Relaxed structures: P6/mmm CoSn(20-21) on Fm-3m Al(111)

2 cells of CoSn(20-21) on 14 of Al(111), with [2-1-1-6] along [11-2]; the film is strained by −0.1% and −3.4% in the plane and +1.5% along its normal. The learned potential PET-MAD placed the film on the substrate, for up to three pairs of terminations. DFT then relaxed up to 6 Å on each side of the interface, with the rest of the substrate held and the rest of the film rigid, and the same atoms of each slab alone.

The interface (84 Al, 36 Co and 36 Sn atoms), relaxed in r2SCAN+rVV10:
156
Lattice="-8.4381 -4.8717 0 2.8127 -9.7434 0 0 0 38.4" pbc="T T F"
Al -5.627 -11.376 7.065
Al -2.814 -11.376 7.065
Al -7.034 -8.941 7.065
Al -4.221 -8.941 7.065
Al -1.408 -8.941 7.065
Al 1.405 -8.941 7.065
Al -5.627 -6.505 7.065
Al -2.814 -6.505 7.065
Al -0.002 -6.505 7.065
Al -7.033 -4.069 7.065
Al -4.221 -4.069 7.065
Al -1.408 -4.069 7.065
Al -2.814 -1.633 7.065
Al -0.002 -1.633 7.065
Al -5.624 -12.995 9.383
Al -4.217 -10.559 9.383
Al -1.405 -10.559 9.383
Al -5.624 -8.124 9.383
Al -2.811 -8.124 9.383
Al 0.002 -8.124 9.383
Al -7.03 -5.688 9.383
Al -4.217 -5.688 9.383
Al -1.405 -5.688 9.383
Al 1.408 -5.688 9.383
Al -5.624 -3.252 9.383
Al -2.811 -3.252 9.383
Al 0.002 -3.252 9.383
Al -1.405 -0.816 9.383
Al -4.219 -12.179 11.68
Al -5.625 -9.743 11.68
Al -2.813 -9.743 11.68
Al 0 -9.743 11.68
Al -7.032 -7.308 11.68
Al -4.219 -7.308 11.68
Al -1.406 -7.308 11.68
Al 1.406 -7.308 11.68
Al -5.625 -4.872 11.68
Al -2.813 -4.872 11.68
Al 0 -4.872 11.68
Al -4.219 -2.436 11.68
Al -1.406 -2.436 11.68
Al 0 0 11.68
Al -5.625 -11.367 13.976
Al -2.813 -11.367 13.976
Al -7.032 -8.931 13.976
Al -4.219 -8.931 13.976
Al -1.406 -8.931 13.976
Al 1.406 -8.931 13.976
Al -5.625 -6.496 13.976
Al -2.813 -6.496 13.976
Al 0 -6.496 13.976
Al -7.032 -4.06 13.976
Al -4.219 -4.06 13.976
Al -1.406 -4.06 13.976
Al -2.813 -1.624 13.976
Al 0 -1.624 13.976
Al -1.459 -5.725 16.236
Al -5.628 -12.931 16.299
Al -4.182 -10.559 16.324
Al -5.664 -8.159 16.29
Al -2.853 -8.159 16.331
Al -0.023 -8.113 16.344
Al -6.973 -5.733 16.312
Al -4.238 -5.702 16.319
Al 1.355 -5.726 16.283
Al -2.793 -3.255 16.312
Al 0.012 -3.253 16.291
Al -1.384 -0.803 16.28
Al -1.403 -10.548 16.355
Al -5.594 -3.278 16.355
Al -8.219 -4.791 18.402
Al -5.745 -10.031 18.473
Al -4.394 -7.286 18.517
Al -0.181 -4.97 18.45
Al -4.042 -12.191 18.633
Al 0.193 -9.648 18.62
Al -1.519 -7.467 18.615
Al -2.83 -4.986 18.615
Al -4.039 -2.374 18.624
Al -1.37 -2.351 18.57
Al -7.018 -7.5 18.864
Al -5.518 -4.795 18.973
Al -3.176 -9.653 19.052
Al 1.992 -7.797 19.914
Co -5.17 -8.587 20.301
Co 0.022 -11.157 20.536
Co -1.291 -5.956 20.478
Co -4.297 -13.619 20.572
Co -4.836 -11.013 20.57
Co -6.111 -6.272 20.776
Sn 1.162 -5.119 20.767
Sn -0.189 -1.094 20.798
Sn -0.436 -8.515 21.115
Sn -2.1 -3.712 21.122
Sn -2.412 -11.74 21.155
Sn -3.619 -6.762 21.155
Sn -3.759 -9.433 22.444
Sn -5.216 -4.594 22.497
Sn -5.623 -12.545 22.776
Co -1.319 -10.124 22.918
Co -6.158 -10.028 22.948
Co -1.993 -7.612 22.936
Sn -6.842 -7.617 22.982
Co -2.723 -5.251 22.994
Co -7.608 -5.214 22.951
Co -3.501 -2.755 22.962
Sn -0.229 -5.846 23.256
Sn -1.686 -0.986 23.274
Sn -0.236 -8.489 24.628
Sn -1.64 -3.611 24.628
Sn -2.046 -11.576 24.935
Co -2.676 -9.127 24.867
Co 2.227 -9.134 24.92
Sn -3.436 -6.714 24.943
Co 1.533 -6.7 24.919
Co -4.094 -4.258 24.899
Co 0.829 -4.271 24.946
Co 0.105 -1.814 24.953
Sn -5.116 -9.785 25.225
Sn -6.547 -4.892 25.235
Sn -5.174 -12.42 26.639
Sn -6.58 -7.548 26.639
Co -3.381 -10.635 26.916
Co -4.087 -8.181 26.917
Co -4.788 -5.763 26.916
Co -5.493 -3.309 26.917
Co 0.827 -8.194 26.962
Sn 0.142 -5.752 26.964
Co -0.58 -3.323 26.962
Sn -1.264 -0.88 26.964
Sn -1.619 -8.84 27.276
Sn -3.025 -3.968 27.276
Sn -1.685 -11.493 28.666
Sn -3.091 -6.622 28.666
Co -4.117 -12.143 28.932
Sn -4.732 -9.681 28.867
Co -5.524 -7.271 28.932
Sn -6.139 -4.809 28.867
Co 0.13 -9.722 28.962
Co -0.584 -7.224 28.965
Co -1.277 -4.85 28.962
Co -1.99 -2.352 28.965
Sn 1.831 -7.912 29.352
Sn 0.424 -3.041 29.352
Co -4.733 -13.7 30.758
Co -5.467 -11.081 30.776
Co -6.14 -8.828 30.758
Co -6.874 -6.21 30.776
Co -0.693 -11.24 30.925
Co -2.099 -6.368 30.925
Sn -1.262 -8.765 30.959
Sn 0.393 -5.685 30.95
Sn -2.668 -3.894 30.959
Sn -1.014 -0.813 30.95
Sn -3.121 -11.852 31.417
Sn -4.527 -6.98 31.417

The strained slab of P6/mmm CoSn(20-21) alone (36 Co and 36 Sn atoms), relaxed in r2SCAN+rVV10:
72
Lattice="-8.4381 -4.8717 0 2.8127 -9.7434 0 0 0 24" pbc="T T F"
Sn 1.295 -5.448 6.476
Sn -0.111 -0.577 6.476
Sn -2.208 -11.639 6.941
Sn -3.614 -6.767 6.941
Co 0.269 -10.959 7.004
Sn -0.581 -8.565 6.958
Co -1.138 -6.087 7.003
Sn -1.987 -3.693 6.958
Co -4.147 -13.326 7.19
Co -4.8 -11.145 7.151
Co -5.553 -8.454 7.19
Co -6.207 -6.273 7.151
Sn -3.662 -9.417 8.561
Sn -5.068 -4.545 8.561
Co -1.249 -10.109 8.953
Co -6.16 -10.036 8.969
Co -1.966 -7.601 8.952
Co -7.566 -5.164 8.969
Co -2.655 -5.237 8.953
Co -3.372 -2.729 8.952
Sn -5.579 -12.508 9.078
Sn -6.985 -7.637 9.078
Sn -0.145 -5.83 9.259
Sn -1.551 -0.958 9.259
Sn -0.225 -8.487 10.66
Sn -1.631 -3.615 10.66
Sn -1.985 -11.575 10.945
Sn -3.392 -6.703 10.945
Co -2.664 -9.132 10.953
Co 2.237 -9.144 11.024
Co 1.528 -6.683 11.025
Co -4.071 -4.261 10.953
Co 0.831 -4.272 11.024
Co 0.121 -1.811 11.025
Sn -5.111 -9.769 11.278
Sn -6.517 -4.898 11.278
Sn -5.159 -12.418 12.7
Sn -6.565 -7.546 12.7
Co -3.366 -10.633 12.976
Co -4.072 -8.179 12.977
Co 0.842 -8.192 13.023
Co -4.772 -5.761 12.976
Sn 0.158 -5.75 13.024
Co -5.478 -3.307 12.977
Co -0.564 -3.321 13.023
Sn -1.248 -0.878 13.024
Sn -1.604 -8.838 13.336
Sn -3.01 -3.966 13.336
Sn -1.669 -11.491 14.727
Sn -3.076 -6.62 14.727
Sn -4.717 -9.679 14.927
Sn -6.123 -4.807 14.927
Co -4.102 -12.141 14.993
Co 0.145 -9.72 15.023
Co -5.508 -7.269 14.993
Co -0.569 -7.222 15.026
Co -1.261 -4.848 15.023
Co -1.975 -2.35 15.026
Sn 1.846 -7.91 15.412
Sn 0.44 -3.039 15.412
Co -4.718 -13.698 16.819
Co -5.452 -11.079 16.836
Co -6.124 -8.826 16.819
Co -6.858 -6.207 16.836
Co -0.678 -11.238 16.986
Sn -1.246 -8.763 17.019
Co -2.084 -6.366 16.986
Sn 0.408 -5.683 17.011
Sn -2.653 -3.892 17.019
Sn -0.998 -0.811 17.011
Sn -3.105 -11.85 17.478
Sn -4.512 -6.978 17.478
